Relaxed structures: I-4 ZnIn2Se4(100) on Fd-3m Ge(100)

1 cell of ZnIn2Se4(100) on 4 of Ge(100), with [010] along [001]; the film is strained by −0.8% and −2.0% in the plane and +1.8% along its normal. The learned potential PET-MAD placed the film on the substrate, for up to three pairs of terminations. DFT then relaxed up to 6 Å on each side of the interface, with the rest of the substrate held and the rest of the film rigid, and the same atoms of each slab alone.

The interface (64 Ge, 8 H, 16 In, 32 Se and 8 Zn atoms), relaxed in r2SCAN+rVV10:
128
Lattice="4.0008 4.0008 0 -8.0016 8.0016 0 0 0 60.48" pbc="T T F"
H -1.188 2.007 6.826
H 1.194 2.016 6.821
H -5.189 6.008 6.826
H -2.807 6.016 6.821
H -1.188 6.008 6.826
H 1.194 6.016 6.821
H -5.189 10.009 6.826
H -2.807 10.017 6.821
Ge 0.005 2.009 7.765
Ge -3.996 6.01 7.765
Ge 0.005 6.01 7.765
Ge -3.996 10.011 7.765
Ge 0.003 0.008 9.143
Ge -3.997 4.009 9.143
Ge 0.003 4.009 9.143
Ge -3.997 8.01 9.143
Ge -1.997 4.005 10.552
Ge 2.004 4.005 10.552
Ge -5.998 8.006 10.552
Ge -1.997 8.006 10.552
Ge -2 2.005 11.973
Ge 2.001 2.005 11.973
Ge -6 6.005 11.973
Ge -2 6.005 11.973
Ge 0 2 13.389
Ge -4.001 6.001 13.389
Ge 0 6.001 13.389
Ge -4.001 10.002 13.389
Ge 0 0 14.804
Ge -4.001 4.001 14.804
Ge 0 4.001 14.804
Ge -4.001 8.002 14.804
Ge -2 4.001 16.218
Ge 2 4.001 16.218
Ge -6.001 8.002 16.218
Ge -2 8.002 16.218
Ge -2 2 17.633
Ge 2 2 17.633
Ge -6.001 6.001 17.633
Ge -2 6.001 17.633
Ge 0 2 19.047
Ge -4.001 6.001 19.047
Ge 0 6.001 19.047
Ge -4.001 10.002 19.047
Ge 0 0 20.462
Ge -4.001 4.001 20.462
Ge 0 4.001 20.462
Ge -4.001 8.002 20.462
Ge -2 4.001 21.876
Ge 2 4.001 21.876
Ge -6.001 8.002 21.876
Ge -2 8.002 21.876
Ge -2 2 23.291
Ge 2 2 23.291
Ge -6.001 6.001 23.291
Ge -2 6.001 23.291
Ge 0.011 1.907 24.646
Ge -4.014 6.085 24.649
Ge -0.001 5.994 24.737
Ge -3.999 10.005 24.799
Ge 0.042 3.859 26.023
Ge -4.037 4.129 26.024
Ge -7.934 8.045 26.235
Ge -4.082 7.958 26.224
Ge -1.998 3.984 27.349
Ge 1.999 3.856 27.518
Ge -2.007 8.106 27.503
Ge -5.996 8.049 27.881
Ge -1.272 5.999 28.536
Ge 1.286 5.969 28.547
Ge -2.753 9.926 29.087
Ge -5.378 10.124 29.255
Se -1.432 1.832 30.524
Se -2.564 6.054 30.516
Zn 2.128 3.439 31.391
In -2.08 8.636 31.419
In -1.969 3.95 31.939
Se -7.814 7.818 32.83
Se -4.175 7.928 32.962
Se 0.356 4.025 33.072
Se -0.22 7.905 33.201
In 0.051 1.853 34.475
Zn -3.961 5.985 34.481
In -3.97 9.914 34.558
Se -1.854 5.93 35.761
Se 1.847 5.853 35.868
Se -5.87 6.14 36.037
Se -5.977 9.815 36.161
In -1.967 3.937 37.423
Zn 2.037 3.925 37.414
In -1.97 7.944 37.413
Se -7.862 7.939 38.676
Se -4.156 7.846 38.802
Se 0.131 4.139 38.94
Se 0.025 7.815 39.064
In 0.03 1.943 40.316
Zn -3.965 5.926 40.317
In -3.967 9.938 40.326
Se -1.861 5.939 41.579
Se 1.845 5.846 41.705
Se -5.87 6.14 41.843
Se -5.977 9.815 41.966
In -1.967 3.937 43.229
Zn 2.037 3.925 43.219
In -1.97 7.944 43.218
Se -7.862 7.939 44.481
Se -4.156 7.846 44.607
Se 0.131 4.139 44.745
Se 0.024 7.815 44.869
In 0.03 1.943 46.121
Zn -3.965 5.926 46.122
In -3.967 9.938 46.131
Se -1.861 5.939 47.384
Se 1.845 5.846 47.51
Se -5.87 6.14 47.648
Se -5.977 9.815 47.771
In -1.981 3.936 49.026
Zn 2.041 3.948 49.02
In -1.994 7.936 49.026
Se -3.906 11.732 50.334
Se -4.154 7.963 50.438
Se 0.11 4.15 50.564
Se 0.028 7.803 50.679
In 0.615 1.849 51.596
Zn -4.472 5.952 51.684
In -3.862 9.849 52.306
Se -5.734 5.878 53.617
Se 1.967 2.066 53.662

The strained slab of I-4 ZnIn2Se4(100) alone (16 In, 32 Se and 8 Zn atoms), relaxed in r2SCAN+rVV10:
56
Lattice="4.0008 4.0008 0 -8.0016 8.0016 0 0 0 38.4" pbc="T T F"
Se -2.114 5.994 7.308
Se 2.104 5.687 7.351
In -1.887 3.821 8.642
Zn 1.985 4.447 9.299
In -1.869 7.342 9.373
Se -7.853 7.933 10.29
Se -4.174 7.863 10.405
Se -0.022 4.127 10.543
Se -3.762 3.872 10.635
In 0.032 1.956 11.937
Zn -3.985 5.927 11.944
In -3.967 9.946 11.952
Se -1.854 5.941 13.2
Se 1.833 5.837 13.325
Se -5.871 6.135 13.464
Se -5.977 9.81 13.588
Zn 2.036 3.921 14.841
In -1.971 7.94 14.84
In -1.968 3.932 14.85
Se -7.863 7.934 16.103
Se -4.157 7.841 16.229
Se 0.13 4.135 16.367
Se 0.024 7.81 16.49
In 0.029 1.939 17.742
Zn -3.965 5.921 17.743
In -3.968 9.933 17.753
Se -1.862 5.934 19.005
Se 1.844 5.841 19.131
Se -5.871 6.135 19.269
Se -5.977 9.81 19.393
Zn 2.036 3.921 20.646
In -1.971 7.94 20.645
In -1.968 3.932 20.655
Se -7.863 7.934 21.908
Se -4.157 7.841 22.034
Se 0.13 4.135 22.172
Se 0.024 7.81 22.296
In 0.029 1.939 23.547
Zn -3.965 5.921 23.549
In -3.968 9.933 23.558
Se -1.862 5.934 24.811
Se 1.844 5.841 24.936
Se -5.871 6.135 25.075
Se -5.977 9.81 25.198
Zn 2.041 3.943 26.447
In -1.981 3.931 26.453
In -1.994 7.931 26.453
Se -3.906 11.728 27.761
Se -4.155 7.958 27.865
Se 0.11 4.145 27.991
Se 0.027 7.799 28.105
In 0.614 1.844 29.023
Zn -4.472 5.948 29.11
In -3.863 9.844 29.733
Se -5.735 5.874 31.044
Se 1.967 2.061 31.088
